Relaxed structures from a DFT study of Ga on Al's site at the threading mixed (a+c) dislocation in AlN (P63mc)

They can include metastable forms and reference structures, such as a clean host or a free molecule. Learned potentials proposed many of the starting structures, and made any amorphous part.

The defect in the perfect supercell (Al335GaN336, charge -1, net moment 1 μB), relaxed in r2SCAN:
672
Lattice="17.088 -18.8346 0 20.1949 18.8346 0 0 0 9.9566" pbc="T T T"
Ga 16.923 -16.948 0.03
N 15.534 -14.332 1.908
N 18.644 -14.346 1.873
N 21.753 -14.347 1.881
N 10.868 -11.657 1.881
N 13.974 -11.652 1.878
N 17.089 -11.652 1.877
N 20.201 -11.653 1.881
N 23.305 -11.657 1.883
N 9.316 -8.968 1.883
N 12.423 -8.966 1.882
N 15.532 -8.967 1.883
N 18.642 -8.966 1.882
N 21.751 -8.965 1.884
N 24.856 -8.968 1.884
N 7.764 -6.278 1.885
N 10.871 -6.277 1.884
N 13.978 -6.278 1.884
N 17.086 -6.277 1.884
N 20.194 -6.277 1.884
N 23.302 -6.277 1.885
N 26.408 -6.279 1.885
N 29.514 -6.281 1.884
N 6.211 -3.589 1.885
N 9.318 -3.588 1.885
N 12.425 -3.588 1.885
N 15.532 -3.588 1.885
N 18.639 -3.588 1.885
N 21.747 -3.588 1.885
N 24.854 -3.588 1.885
N 27.96 -3.589 1.884
N 31.065 -3.593 1.882
N 1.557 -0.905 1.881
N 4.66 -0.899 1.885
N 7.765 -0.898 1.885
N 10.872 -0.898 1.886
N 13.979 -0.898 1.886
N 17.086 -0.898 1.886
N 20.192 -0.898 1.886
N 23.299 -0.898 1.885
N 26.406 -0.898 1.884
N 29.511 -0.899 1.883
N 32.615 -0.905 1.876
N 35.725 -0.904 1.873
N 3.114 1.792 1.881
N 6.216 1.794 1.884
N 9.32 1.793 1.885
N 12.426 1.792 1.886
N 15.532 1.791 1.886
N 18.639 1.791 1.886
N 21.745 1.792 1.885
N 24.851 1.792 1.884
N 27.956 1.793 1.882
N 31.058 1.793 1.878
N 34.158 1.782 1.908
N 7.769 4.485 1.884
N 10.874 4.483 1.885
N 13.98 4.481 1.886
N 17.086 4.481 1.886
N 20.192 4.481 1.886
N 23.298 4.482 1.885
N 26.404 4.484 1.884
N 29.509 4.486 1.881
N 32.618 4.485 1.871
N 9.322 7.175 1.885
N 12.427 7.172 1.885
N 15.533 7.171 1.886
N 18.639 7.171 1.885
N 21.746 7.172 1.885
N 24.852 7.173 1.884
N 27.957 7.176 1.883
N 10.874 9.864 1.885
N 13.979 9.861 1.885
N 17.086 9.86 1.885
N 20.193 9.86 1.885
N 23.299 9.862 1.885
N 26.405 9.865 1.884
N 15.531 12.549 1.884
N 18.639 12.548 1.883
N 21.746 12.551 1.884
N 24.853 12.554 1.884
N 17.084 15.235 1.881
N 20.192 15.238 1.881
N 23.3 15.241 1.883
N 17.114 -17.058 2.015
Al 13.986 -15.252 2.461
Al 20.19 -15.251 2.463
Al 17.083 -15.246 2.48
Al 12.429 -12.559 2.463
Al 18.639 -12.554 2.461
Al 21.747 -12.557 2.471
Al 15.532 -12.549 2.466
Al 10.872 -9.867 2.471
Al 13.977 -9.868 2.47
Al 17.087 -9.868 2.469
Al 20.194 -9.865 2.472
Al 23.301 -9.866 2.473
Al 26.407 -9.867 2.474
Al 9.318 -7.176 2.473
Al 12.425 -7.177 2.473
Al 15.532 -7.178 2.473
Al 18.64 -7.177 2.473
Al 21.747 -7.175 2.474
Al 24.854 -7.175 2.474
Al 27.961 -7.176 2.474
Al 4.656 -4.485 2.474
Al 7.763 -4.485 2.474
Al 10.87 -4.486 2.474
Al 13.978 -4.487 2.474
Al 17.085 -4.487 2.474
Al 20.193 -4.486 2.474
Al 23.301 -4.484 2.474
Al 26.408 -4.484 2.474
Al 29.515 -4.485 2.472
Al 3.102 -1.796 2.471
Al 6.208 -1.793 2.474
Al 9.316 -1.795 2.475
Al 12.424 -1.796 2.475
Al 15.532 -1.796 2.475
Al 18.639 -1.796 2.475
Al 21.747 -1.795 2.475
Al 24.855 -1.794 2.474
Al 27.963 -1.794 2.473
Al 31.07 -1.795 2.469
Al 34.171 -1.796 2.461
Al 1.571 0.884 2.492
Al 4.658 0.899 2.472
Al 7.763 0.896 2.474
Al 10.871 0.895 2.475
Al 13.978 0.895 2.475
Al 17.086 0.894 2.475
Al 20.193 0.895 2.475
Al 23.301 0.896 2.474
Al 26.408 0.896 2.473
Al 29.515 0.898 2.47
Al 32.613 0.892 2.466
Al 35.724 0.898 2.48
Al 6.211 3.587 2.472
Al 9.318 3.586 2.474
Al 12.425 3.585 2.475
Al 15.532 3.585 2.475
Al 18.64 3.585 2.475
Al 21.747 3.585 2.475
Al 24.854 3.586 2.474
Al 27.962 3.586 2.471
Al 31.07 3.585 2.463
Al 7.766 6.277 2.473
Al 10.872 6.276 2.475
Al 13.979 6.276 2.475
Al 17.086 6.275 2.475
Al 20.193 6.276 2.475
Al 23.3 6.276 2.474
Al 26.407 6.277 2.473
Al 29.514 6.277 2.47
Al 12.426 8.966 2.474
Al 15.532 8.966 2.474
Al 18.64 8.966 2.474
Al 21.747 8.967 2.474
Al 24.853 8.967 2.474
Al 27.96 8.968 2.473
Al 13.979 11.657 2.474
Al 17.086 11.657 2.473
Al 20.193 11.657 2.473
Al 23.299 11.658 2.474
Al 26.406 11.659 2.474
Al 15.532 14.347 2.472
Al 18.639 14.348 2.47
Al 21.745 14.349 2.472
Al 20.194 17.043 2.462
N 20.203 -15.25 4.361
N 13.972 -15.244 4.359
N 17.092 -15.233 4.378
N 12.423 -12.551 4.363
N 21.751 -12.554 4.37
N 15.532 -12.54 4.367
N 18.644 -12.544 4.359
N 10.87 -9.863 4.371
N 13.977 -9.861 4.371
N 17.088 -9.861 4.371
N 20.196 -9.86 4.371
N 23.303 -9.864 4.373
N 26.408 -9.867 4.374
N 9.317 -7.174 4.373
N 12.424 -7.173 4.373
N 15.532 -7.174 4.373
N 18.64 -7.173 4.373
N 21.748 -7.172 4.373
N 24.855 -7.175 4.374
N 27.96 -7.177 4.374
N 4.659 -4.488 4.374
N 7.764 -4.485 4.374
N 10.871 -4.484 4.374
N 13.978 -4.484 4.374
N 17.086 -4.484 4.374
N 20.193 -4.484 4.374
N 23.3 -4.484 4.374
N 26.407 -4.485 4.374
N 29.512 -4.488 4.373
N 3.108 -1.801 4.373
N 6.212 -1.795 4.375
N 9.318 -1.795 4.375
N 12.425 -1.795 4.375
N 15.532 -1.795 4.375
N 18.639 -1.795 4.375
N 21.746 -1.794 4.375
N 24.853 -1.794 4.374
N 27.959 -1.796 4.373
N 31.064 -1.799 4.37
N 34.165 -1.805 4.359
N 1.575 0.882 4.391
N 4.665 0.896 4.373
N 7.768 0.896 4.374
N 10.873 0.895 4.375
N 13.979 0.895 4.375
N 17.086 0.895 4.375
N 20.192 0.895 4.375
N 23.299 0.895 4.374
N 26.404 0.895 4.373
N 29.509 0.895 4.371
N 32.606 0.888 4.367
N 35.717 0.883 4.378
N 6.217 3.587 4.372
N 9.321 3.586 4.374
N 12.427 3.585 4.375
N 15.533 3.585 4.375
N 18.639 3.585 4.375
N 21.745 3.585 4.375
N 24.851 3.586 4.373
N 27.957 3.586 4.371
N 31.061 3.585 4.363
N 7.768 6.278 4.373
N 10.874 6.276 4.374
N 13.98 6.275 4.375
N 17.086 6.275 4.375
N 20.193 6.275 4.375
N 23.299 6.276 4.374
N 26.405 6.277 4.373
N 29.511 6.279 4.37
N 12.426 8.966 4.374
N 15.532 8.964 4.374
N 18.639 8.964 4.374
N 21.746 8.965 4.374
N 24.853 8.967 4.373
N 27.958 8.969 4.373
N 13.977 11.654 4.373
N 17.085 11.654 4.373
N 20.193 11.654 4.373
N 23.3 11.655 4.373
N 26.406 11.658 4.374
N 15.529 14.342 4.371
N 18.639 14.343 4.37
N 21.748 14.344 4.372
N 20.2 17.032 4.361
Al 17.09 -17.044 4.931
Al 15.528 -14.343 4.942
Al 18.65 -14.343 4.942
Al 35.726 -0.911 4.942
Al 34.165 1.793 4.942
Al 32.618 4.485 4.946
Al 21.746 -14.351 4.958
Al 10.874 -11.661 4.958
Al 13.98 -11.661 4.961
Al 17.085 -11.662 4.961
Al 20.193 -11.658 4.957
Al 23.3 -11.66 4.962
Al 9.319 -8.97 4.962
Al 12.426 -8.971 4.961
Al 15.532 -8.972 4.961
Al 18.639 -8.97 4.961
Al 21.747 -8.968 4.962
Al 24.854 -8.969 4.963
Al 7.764 -6.279 4.963
Al 10.871 -6.28 4.963
Al 13.979 -6.281 4.963
Al 17.085 -6.281 4.963
Al 20.193 -6.28 4.963
Al 23.301 -6.278 4.963
Al 26.408 -6.278 4.963
Al 29.514 -6.279 4.963
Al 6.209 -3.587 4.963
Al 9.317 -3.588 4.964
Al 12.424 -3.59 4.964
Al 15.532 -3.59 4.964
Al 18.639 -3.59 4.964
Al 21.747 -3.589 4.963
Al 24.855 -3.588 4.963
Al 27.962 -3.588 4.962
Al 31.068 -3.588 4.961
Al 1.552 -0.9 4.97
Al 4.654 -0.896 4.963
Al 7.762 -0.897 4.964
Al 10.87 -0.899 4.964
Al 13.978 -0.899 4.964
Al 17.085 -0.899 4.964
Al 20.193 -0.899 4.964
Al 23.301 -0.898 4.963
Al 26.409 -0.897 4.962
Al 29.517 -0.897 4.96
Al 32.622 -0.897 4.961
Al 3.107 1.793 4.97
Al 6.21 1.793 4.963
Al 9.317 1.792 4.964
Al 12.425 1.792 4.964
Al 15.532 1.791 4.965
Al 18.639 1.791 4.964
Al 21.747 1.792 4.964
Al 24.855 1.792 4.963
Al 27.962 1.793 4.961
Al 31.069 1.792 4.961
Al 7.765 4.483 4.963
Al 10.872 4.482 4.964
Al 13.979 4.482 4.964
Al 17.086 4.482 4.964
Al 20.193 4.482 4.964
Al 23.3 4.482 4.963
Al 26.408 4.483 4.962
Al 29.515 4.483 4.958
Al 9.319 7.174 4.963
Al 12.426 7.173 4.964
Al 15.533 7.172 4.964
Al 18.64 7.173 4.964
Al 21.747 7.173 4.963
Al 24.854 7.173 4.963
Al 27.961 7.174 4.961
Al 10.873 9.865 4.963
Al 13.979 9.863 4.963
Al 17.086 9.863 4.963
Al 20.193 9.863 4.963
Al 23.3 9.864 4.963
Al 26.407 9.865 4.963
Al 15.532 12.553 4.962
Al 18.639 12.554 4.961
Al 21.746 12.555 4.962
Al 24.852 12.556 4.963
Al 17.085 15.245 4.957
Al 20.193 15.246 4.958
Al 23.299 15.246 4.963
N 17.079 -17.037 6.831
N 15.523 -14.345 6.83
N 18.668 -14.334 6.824
N 35.727 -0.931 6.823
N 34.164 1.798 6.83
N 32.604 4.493 6.838
N 21.756 -14.347 6.858
N 10.868 -11.656 6.857
N 13.979 -11.66 6.861
N 17.087 -11.661 6.862
N 20.2 -11.652 6.856
N 23.305 -11.657 6.861
N 9.316 -8.967 6.861
N 12.425 -8.968 6.861
N 15.532 -8.969 6.86
N 18.64 -8.968 6.861
N 21.751 -8.965 6.861
N 24.856 -8.968 6.863
N 7.764 -6.278 6.863
N 10.871 -6.278 6.863
N 13.979 -6.278 6.863
N 17.086 -6.278 6.863
N 20.194 -6.278 6.863
N 23.302 -6.277 6.863
N 26.408 -6.278 6.863
N 29.514 -6.281 6.863
N 6.211 -3.588 6.864
N 9.318 -3.588 6.864
N 12.425 -3.588 6.864
N 15.532 -3.588 6.864
N 18.639 -3.588 6.864
N 21.747 -3.588 6.864
N 24.854 -3.588 6.863
N 27.96 -3.589 6.862
N 31.066 -3.59 6.861
N 1.547 -0.899 6.867
N 4.656 -0.897 6.864
N 7.764 -0.898 6.864
N 10.872 -0.898 6.864
N 13.979 -0.899 6.864
N 17.086 -0.899 6.864
N 20.192 -0.898 6.864
N 23.3 -0.898 6.863
N 26.407 -0.898 6.862
N 29.513 -0.898 6.86
N 32.622 -0.898 6.861
N 3.103 1.797 6.867
N 6.212 1.793 6.864
N 9.319 1.792 6.864
N 12.426 1.792 6.864
N 15.532 1.791 6.864
N 18.639 1.791 6.864
N 21.746 1.792 6.864
N 24.852 1.792 6.863
N 27.959 1.793 6.861
N 31.067 1.793 6.861
N 7.77 4.484 6.862
N 10.874 4.482 6.864
N 13.98 4.481 6.864
N 17.086 4.481 6.864
N 20.192 4.481 6.864
N 23.298 4.482 6.863
N 26.404 4.483 6.861
N 29.508 4.485 6.857
N 9.322 7.175 6.863
N 12.427 7.172 6.864
N 15.533 7.171 6.864
N 18.639 7.171 6.864
N 21.746 7.172 6.863
N 24.852 7.173 6.863
N 27.957 7.176 6.861
N 10.874 9.864 6.863
N 13.979 9.861 6.863
N 17.086 9.86 6.863
N 20.193 9.86 6.863
N 23.299 9.862 6.863
N 26.405 9.865 6.863
N 15.531 12.549 6.861
N 18.639 12.548 6.861
N 21.747 12.55 6.862
N 24.852 12.555 6.863
N 17.083 15.235 6.856
N 20.194 15.236 6.857
N 23.299 15.246 6.863
Al 13.971 -15.243 7.423
Al 17.098 -15.229 7.396
Al 20.193 -15.242 7.447
Al 12.425 -12.559 7.446
Al 18.643 -12.558 7.447
Al 21.747 -12.556 7.448
Al 10.872 -9.867 7.45
Al 20.195 -9.865 7.449
Al 34.177 -1.798 7.447
Al 35.717 0.876 7.396
Al 27.961 3.587 7.45
Al 31.069 3.588 7.446
Al 29.515 6.277 7.448
Al 15.532 14.347 7.449
Al 18.638 14.347 7.448
Al 20.188 17.037 7.447
Al 15.533 -12.574 7.463
Al 13.98 -9.872 7.451
Al 17.085 -9.873 7.451
Al 23.301 -9.865 7.451
Al 26.407 -9.867 7.452
Al 9.317 -7.176 7.452
Al 12.425 -7.178 7.452
Al 15.532 -7.18 7.451
Al 18.639 -7.178 7.452
Al 21.748 -7.175 7.452
Al 24.855 -7.175 7.452
Al 27.961 -7.176 7.452
Al 4.655 -4.483 7.453
Al 7.762 -4.484 7.453
Al 10.87 -4.486 7.453
Al 13.978 -4.487 7.453
Al 17.085 -4.487 7.453
Al 20.193 -4.486 7.453
Al 23.301 -4.484 7.452
Al 26.409 -4.484 7.452
Al 29.516 -4.484 7.451
Al 3.096 -1.789 7.456
Al 6.205 -1.792 7.453
Al 9.315 -1.794 7.453
Al 12.424 -1.796 7.453
Al 15.532 -1.796 7.453
Al 18.639 -1.796 7.453
Al 21.747 -1.795 7.453
Al 24.856 -1.794 7.452
Al 27.964 -1.793 7.451
Al 31.073 -1.791 7.451
Al 1.527 0.91 7.463
Al 4.648 0.9 7.456
Al 7.761 0.896 7.453
Al 10.87 0.895 7.453
Al 13.978 0.894 7.454
Al 17.086 0.894 7.454
Al 20.193 0.895 7.453
Al 23.301 0.895 7.453
Al 26.41 0.896 7.452
Al 29.52 0.898 7.451
Al 32.636 0.904 7.463
Al 6.212 3.587 7.451
Al 9.318 3.586 7.453
Al 12.425 3.585 7.453
Al 15.532 3.585 7.454
Al 18.64 3.585 7.454
Al 21.747 3.585 7.453
Al 24.854 3.586 7.452
Al 7.766 6.277 7.451
Al 10.872 6.276 7.453
Al 13.979 6.276 7.453
Al 17.086 6.275 7.453
Al 20.193 6.276 7.453
Al 23.3 6.276 7.452
Al 26.407 6.277 7.451
Al 12.426 8.966 7.453
Al 15.532 8.966 7.452
Al 18.64 8.966 7.452
Al 21.747 8.967 7.452
Al 24.854 8.967 7.452
Al 27.96 8.968 7.451
Al 13.979 11.657 7.452
Al 17.086 11.656 7.451
Al 20.193 11.657 7.451
Al 23.299 11.658 7.452
Al 26.405 11.659 7.452
Al 21.745 14.348 7.45
N 17.154 -15.125 9.248
N 35.655 0.775 9.247
N 13.934 -15.222 9.299
N 20.212 -15.238 9.347
N 21.756 -12.55 9.348
N 12.414 -12.546 9.345
N 18.662 -12.524 9.346
N 10.868 -9.861 9.349
N 13.979 -9.867 9.35
N 17.085 -9.867 9.349
N 20.201 -9.852 9.348
N 31.067 -1.794 9.349
N 34.157 -1.831 9.346
N 29.515 0.897 9.35
N 27.954 3.587 9.349
N 31.052 3.591 9.345
N 29.508 6.28 9.348
N 15.525 14.334 9.348
N 18.638 14.337 9.348
N 21.749 14.34 9.35
N 20.194 17.018 9.347
N 15.528 -12.581 9.36
N 23.304 -9.862 9.351
N 26.409 -9.866 9.352
N 9.316 -7.173 9.352
N 12.425 -7.175 9.351
N 15.532 -7.175 9.351
N 18.64 -7.174 9.351
N 21.75 -7.17 9.351
N 24.855 -7.174 9.352
N 27.96 -7.177 9.352
N 4.656 -4.485 9.352
N 7.763 -4.484 9.353
N 10.871 -4.484 9.353
N 13.978 -4.485 9.352
N 17.086 -4.485 9.352
N 20.193 -4.484 9.352
N 23.301 -4.483 9.352
N 26.407 -4.485 9.352
N 29.513 -4.487 9.351
N 3.098 -1.791 9.354
N 6.208 -1.793 9.353
N 9.317 -1.794 9.353
N 12.425 -1.795 9.353
N 15.532 -1.795 9.353
N 18.639 -1.795 9.353
N 21.746 -1.794 9.353
N 24.853 -1.794 9.352
N 27.96 -1.795 9.351
N 1.529 0.909 9.355
N 4.652 0.9 9.354
N 7.764 0.896 9.353
N 10.872 0.895 9.353
N 13.979 0.895 9.354
N 17.086 0.895 9.354
N 20.192 0.895 9.353
N 23.299 0.895 9.352
N 26.406 0.896 9.351
N 32.639 0.911 9.36
N 6.22 3.588 9.35
N 9.322 3.586 9.352
N 12.427 3.585 9.353
N 15.533 3.585 9.354
N 18.639 3.585 9.353
N 21.745 3.585 9.353
N 24.851 3.586 9.352
N 7.77 6.279 9.351
N 10.874 6.276 9.353
N 13.98 6.275 9.353
N 17.086 6.274 9.353
N 20.192 6.275 9.353
N 23.299 6.276 9.352
N 26.404 6.277 9.351
N 12.425 8.965 9.352
N 15.532 8.964 9.352
N 18.639 8.963 9.352
N 21.746 8.965 9.352
N 24.852 8.967 9.352
N 27.958 8.97 9.351
N 13.976 11.652 9.351
N 17.084 11.651 9.351
N 20.193 11.652 9.351
N 23.301 11.655 9.352
N 26.405 11.659 9.352
Al 18.664 -14.323 9.922
Al 21.753 -14.348 9.938
Al 10.87 -11.658 9.937
Al 13.986 -11.676 9.934
Al 17.079 -11.676 9.931
Al 23.303 -11.658 9.94
Al 20.203 -11.647 9.938
Al 9.318 -8.968 9.94
Al 12.427 -8.974 9.939
Al 15.532 -8.976 9.939
Al 18.638 -8.974 9.938
Al 21.75 -8.964 9.94
Al 24.855 -8.968 9.941
Al 7.763 -6.277 9.941
Al 10.871 -6.28 9.941
Al 13.979 -6.282 9.941
Al 17.085 -6.282 9.941
Al 20.192 -6.28 9.941
Al 23.302 -6.277 9.941
Al 26.408 -6.278 9.941
Al 29.515 -6.278 9.941
Al 6.207 -3.585 9.941
Al 9.316 -3.588 9.942
Al 12.424 -3.59 9.942
Al 15.532 -3.59 9.942
Al 18.639 -3.59 9.942
Al 21.747 -3.589 9.942
Al 24.855 -3.587 9.941
Al 27.963 -3.587 9.94
Al 31.07 -3.585 9.938
Al 1.532 -0.876 9.936
Al 4.648 -0.892 9.941
Al 7.76 -0.897 9.942
Al 10.869 -0.899 9.942
Al 13.978 -0.899 9.942
Al 17.085 -0.9 9.942
Al 20.193 -0.899 9.942
Al 23.301 -0.898 9.942
Al 26.41 -0.897 9.94
Al 29.519 -0.895 9.938
Al 32.631 -0.884 9.931
Al 35.715 -0.933 9.922
Al 3.076 1.798 9.936
Al 6.203 1.794 9.94
Al 9.315 1.792 9.942
Al 12.424 1.791 9.942
Al 15.532 1.791 9.943
Al 18.639 1.791 9.943
Al 21.747 1.792 9.942
Al 24.855 1.792 9.941
Al 27.966 1.793 9.939
Al 31.084 1.795 9.934
Al 7.767 4.484 9.941
Al 10.872 4.482 9.942
Al 13.979 4.482 9.943
Al 17.086 4.481 9.943
Al 20.193 4.482 9.942
Al 23.3 4.482 9.942
Al 26.406 4.483 9.94
Al 29.511 4.484 9.937
Al 32.613 4.488 9.923
Al 9.32 7.174 9.941
Al 12.426 7.172 9.942
Al 15.532 7.172 9.942
Al 18.64 7.172 9.942
Al 21.747 7.173 9.942
Al 24.853 7.174 9.941
Al 27.96 7.175 9.939
Al 10.873 9.865 9.941
Al 13.978 9.862 9.942
Al 17.086 9.862 9.941
Al 20.193 9.862 9.941
Al 23.3 9.864 9.941
Al 26.406 9.866 9.941
Al 15.53 12.549 9.94
Al 18.639 12.551 9.939
Al 21.747 12.553 9.941
Al 24.851 12.558 9.941
Al 17.079 15.23 9.938
Al 20.194 15.239 9.938
Al 23.294 15.252 9.94
Al 15.542 -14.449 9.952
Al 34.264 1.834 9.952
